Relaxed structures: Pnma SrHfO3(010) on Pm-3m CsPbCl3(100)

1 cell of SrHfO3(010) on 1 of CsPbCl3(100), with [100] along [010]; the film is strained by −2.4% and −2.7% in the plane and +1.8% along its normal. The learned potential PET-MAD placed the film on the substrate, for up to three pairs of terminations. DFT then relaxed up to 6 Å on each side of the interface, with the rest of the substrate held and the rest of the film rigid, and the same atoms of each slab alone.

The interface (12 Cl, 4 Cs, 10 Hf, 30 O, 4 Pb and 10 Sr atoms), relaxed in r2SCAN+rVV10:
70
Lattice="5.6251 0 0 0 5.6251 0 0 0 53.76" pbc="T T F"
Cl 2.775 2.801 6.557
Cs 5.617 5.624 7.102
Pb 2.801 2.815 9.328
Cl 2.793 0.001 9.461
Cl 5.617 2.798 9.466
Cs 0 0 12.253
Cl 2.813 2.813 12.253
Cl 2.813 0 15.066
Cl 0 2.813 15.066
Pb 2.813 2.813 15.066
Cs 0 0 17.878
Cl 2.813 2.813 17.878
Cl 2.813 0 20.691
Cl 0 2.813 20.691
Pb 2.813 2.813 20.691
Cs 0.042 0.074 23.32
Cl 2.778 2.663 23.504
Cl 5.559 3.067 25.916
Cl 2.944 5.527 25.902
Pb 2.772 2.678 26.422
O 1.216 1.181 28.411
O 3.945 1.73 28.352
Hf 2.881 0.017 28.584
Hf 0.048 2.791 28.577
O 1.68 3.994 28.697
O 4.449 4.415 28.902
O 2.794 0.303 30.602
O 5.622 2.509 30.601
Sr 2.977 2.845 30.558
Sr 0.185 5.611 30.576
O 1.734 3.943 32.418
O 4.551 4.512 32.443
Hf 2.855 0 32.685
Hf 0.043 2.825 32.682
O 1.178 1.139 32.93
O 3.989 1.688 32.925
Sr 5.521 0.03 34.747
Sr 2.707 2.797 34.746
O 0.134 3.152 34.748
O 2.909 5.289 34.748
O 4.002 1.67 36.548
O 1.182 1.152 36.569
Hf 2.851 0.007 36.82
Hf 0.039 2.822 36.82
O 1.702 3.968 37.096
O 4.519 4.49 37.075
O 2.791 0.35 38.896
O 5.571 2.491 38.896
Sr 2.996 2.844 38.895
Sr 0.181 5.612 38.895
O 1.707 3.965 40.7
O 4.522 4.491 40.718
Hf 2.852 0.008 40.969
Hf 0.04 2.821 40.968
O 1.185 1.153 41.223
O 4.004 1.67 41.247
Sr 5.522 0.022 43.031
Sr 2.712 2.812 43.033
O 0.118 3.126 43.038
O 2.915 5.328 43.038
O 1.116 1.091 44.929
O 3.93 1.738 44.927
Hf 0.042 2.835 45.153
Hf 2.853 5.62 45.154
O 1.786 3.882 45.322
O 4.599 4.573 45.316
Sr 0.183 0.098 47.092
Sr 2.997 2.731 47.092
O 2.739 0.264 47.193
O 5.548 2.568 47.193

The strained slab of Pnma SrHfO3(010) alone (10 Hf, 30 O and 10 Sr atoms), relaxed in r2SCAN+rVV10:
50
Lattice="5.6251 0 0 0 5.6251 0 0 0 32" pbc="T T F"
O 4.046 1.632 6.538
O 1.232 1.181 6.575
Hf 2.881 0.066 6.883
Hf 0.062 2.75 6.883
O 1.584 4.083 7.077
O 4.397 4.357 7.088
O 2.821 0.362 8.849
O 5.613 2.455 8.85
Sr 2.983 2.877 8.754
Sr 0.176 5.562 8.762
O 1.722 3.955 10.631
O 4.536 4.487 10.652
Hf 2.858 0.001 10.93
Hf 0.046 2.815 10.93
O 1.194 1.144 11.186
O 4.009 1.668 11.204
Sr 5.527 0.028 12.986
Sr 2.714 2.795 12.986
O 0.14 3.15 12.987
O 2.916 5.287 12.987
O 1.189 1.15 14.809
O 4.008 1.668 14.788
Hf 2.858 0.005 15.059
Hf 0.046 2.819 15.06
O 1.709 3.966 15.336
O 4.526 4.488 15.314
O 2.797 0.348 17.136
O 5.577 2.489 17.135
Sr 3.002 2.842 17.134
Sr 0.188 5.61 17.134
O 1.713 3.962 18.939
O 4.529 4.489 18.957
Hf 2.859 0.006 19.208
Hf 0.046 2.818 19.208
O 1.192 1.151 19.463
O 4.01 1.667 19.486
Sr 5.529 0.02 21.27
Sr 2.718 2.81 21.273
O 0.125 3.124 21.277
O 2.922 5.326 21.277
O 1.122 1.088 23.168
O 3.936 1.736 23.166
Hf 0.049 2.833 23.392
Hf 2.86 5.618 23.393
O 1.793 3.88 23.561
O 4.606 4.571 23.556
Sr 0.19 0.096 25.332
Sr 3.003 2.729 25.331
O 2.746 0.262 25.432
O 5.555 2.566 25.432

The interface (12 Cl, 4 Cs, 10 Hf, 30 O, 4 Pb and 10 Sr atoms), relaxed in r2SCAN+rVV10:
70
Lattice="5.6251 0 0 0 5.6251 0 0 0 56" pbc="T T F"
Cl 2.775 2.801 7.365
Cs 5.617 5.624 7.909
Pb 2.801 2.815 10.135
Cl 2.793 0.001 10.269
Cl 5.617 2.798 10.274
Cs 0 0 13.061
Cl 2.813 2.813 13.061
Cl 2.813 0 15.873
Cl 0 2.813 15.873
Pb 2.813 2.813 15.873
Cs 0 0 18.686
Cl 2.813 2.813 18.686
Cl 2.813 0 21.498
Cl 0 2.813 21.498
Pb 2.813 2.813 21.498
Cs 0.03 5.622 24.178
Cl 2.783 2.805 24.314
Cl 5.623 2.622 26.885
Cl 2.727 5.6 26.889
Pb 2.801 2.8 27.212
O 2.725 2.905 29.656
Sr 0.048 2.779 29.834
O 5.443 5.243 29.799
Sr 2.912 5.481 29.834
O 1.674 0.983 31.608
O 4.482 1.629 31.638
Hf 2.759 2.687 31.827
Hf 5.571 5.524 31.782
O 1.053 3.797 32.002
O 3.845 4.409 32.036
O 0.023 0.195 33.911
O 2.805 2.394 33.89
Sr 5.433 2.717 33.908
Sr 2.613 5.497 33.911
O 1.089 3.843 35.725
O 3.908 4.361 35.704
Hf 2.757 2.698 35.975
Hf 5.57 5.512 35.976
O 4.426 1.555 36.23
O 1.609 1.034 36.251
Sr 0.088 2.678 38.05
Sr 2.902 5.535 38.05
O 2.697 3.041 38.051
O 5.477 5.182 38.051
O 1.613 1.03 39.855
O 4.429 1.556 39.873
Hf 2.758 2.699 40.124
Hf 5.571 5.511 40.124
O 1.091 3.844 40.379
O 3.91 4.36 40.402
O 0.04 0.217 42.199
O 2.816 2.354 42.199
Sr 5.427 2.721 42.198
Sr 2.614 5.488 42.198
O 1.089 3.843 44.021
O 3.908 4.361 44
Hf 2.753 2.694 44.262
Hf 5.568 5.515 44.263
O 1.63 1.015 44.547
O 4.443 1.569 44.528
O 2.711 3.038 46.34
O 5.506 5.173 46.34
Sr 0.07 2.642 46.434
Sr 2.88 5.57 46.441
O 1.498 1.134 48.13
O 4.309 1.446 48.121
Hf 2.773 2.76 48.313
Hf 5.582 5.45 48.312
O 1.108 3.859 48.59
O 3.922 4.348 48.622

The strained slab of Pnma SrHfO3(010) alone (10 Hf, 30 O and 10 Sr atoms), relaxed in r2SCAN+rVV10:
50
Lattice="5.6251 0 0 0 5.6251 0 0 0 32" pbc="T T F"
O 2.661 2.944 6.562
O 5.467 5.265 6.562
Sr 0.082 2.785 6.677
Sr 2.898 5.422 6.674
O 1.69 0.948 8.436
O 4.502 1.635 8.445
Hf 2.758 2.683 8.607
Hf 5.572 5.526 8.607
O 1.025 3.782 8.819
O 3.839 4.425 8.824
O 0.014 0.187 10.712
O 2.81 2.395 10.712
Sr 5.426 2.716 10.73
Sr 2.615 5.496 10.726
O 1.087 3.842 12.538
O 3.906 4.36 12.517
Hf 2.756 2.697 12.788
Hf 5.569 5.511 12.789
O 4.424 1.554 13.043
O 1.607 1.033 13.064
Sr 0.086 2.677 14.863
O 2.696 3.04 14.864
O 5.475 5.181 14.864
Sr 2.9 5.533 14.863
O 1.611 1.029 16.668
O 4.427 1.555 16.686
Hf 2.757 2.697 16.937
Hf 5.57 5.51 16.937
O 1.09 3.843 17.191
O 3.908 4.359 17.215
O 0.038 0.216 19.012
O 2.814 2.353 19.012
Sr 5.425 2.72 19.011
Sr 2.612 5.486 19.011
O 1.087 3.842 20.834
O 3.906 4.36 20.813
Hf 2.752 2.693 21.075
Hf 5.566 5.514 21.076
O 4.441 1.568 21.341
O 1.628 1.014 21.36
Sr 0.068 2.641 23.247
O 2.71 3.037 23.153
O 5.504 5.172 23.153
Sr 2.878 5.569 23.254
O 1.497 1.133 24.943
O 4.308 1.445 24.934
Hf 2.772 2.759 25.126
Hf 5.58 5.449 25.125
O 1.106 3.858 25.403
O 3.921 4.346 25.435

The interface (12 Cl, 4 Cs, 10 Hf, 30 O, 4 Pb and 10 Sr atoms), relaxed in r2SCAN+rVV10:
70
Lattice="5.6251 0 0 0 5.6251 0 0 0 56" pbc="T T F"
Pb 2.801 2.806 7.594
Cl 5.622 2.8 7.987
Cl 2.805 5.62 7.987
Cl 2.81 2.803 10.269
Cs 5.623 5.618 10.316
Cl 2.813 0 13.14
Cl 0 2.813 13.14
Pb 2.813 2.813 13.14
Cs 0 0 15.952
Cl 2.813 2.813 15.952
Cl 2.813 0 18.765
Cl 0 2.813 18.765
Pb 2.813 2.813 18.765
Cs 0 0 21.578
Cl 2.813 2.813 21.578
Cl 2.81 5.572 24.066
Cl 0.004 2.668 24.267
Pb 2.817 2.801 24.379
Cs 0.001 5.366 26.679
Cl 2.83 3.402 27.218
O 1.289 0.017 29.432
O 4.137 0.315 29.39
Hf 2.876 4.423 29.752
Hf 0.057 1.525 29.913
O 4.371 3.078 30.124
O 1.537 2.881 30.151
Sr 2.969 1.634 31.748
O 5.594 1.157 31.839
Sr 0.17 4.314 31.757
O 2.816 4.77 31.786
O 1.693 2.724 33.586
O 4.51 3.228 33.608
Hf 0.032 1.569 33.913
Hf 2.846 4.393 33.864
O 3.998 0.422 34.18
O 1.184 5.53 34.157
Sr 2.699 1.555 35.949
Sr 5.513 4.414 35.95
O 0.126 1.91 35.951
O 2.901 4.047 35.951
O 3.994 0.428 37.751
O 1.174 5.535 37.772
Hf 0.031 1.58 38.023
Hf 2.843 4.391 38.023
O 1.694 2.726 38.299
O 4.511 3.248 38.278
O 5.562 1.25 40.099
Sr 2.988 1.602 40.097
Sr 0.173 4.37 40.097
O 2.783 4.734 40.099
O 1.699 2.723 41.903
O 4.514 3.249 41.92
Hf 0.032 1.579 42.171
Hf 2.844 4.391 42.171
O 3.996 0.428 42.45
O 1.177 5.537 42.426
Sr 2.703 1.57 44.236
O 0.11 1.884 44.24
O 2.907 4.086 44.24
Sr 5.514 4.405 44.233
O 3.922 0.497 46.129
O 1.108 5.474 46.132
Hf 0.034 1.594 46.355
Hf 2.845 4.378 46.356
O 1.778 2.64 46.525
O 4.591 3.331 46.519
Sr 2.989 1.489 48.295
Sr 0.175 4.481 48.295
O 5.54 1.326 48.395
O 2.731 4.648 48.395
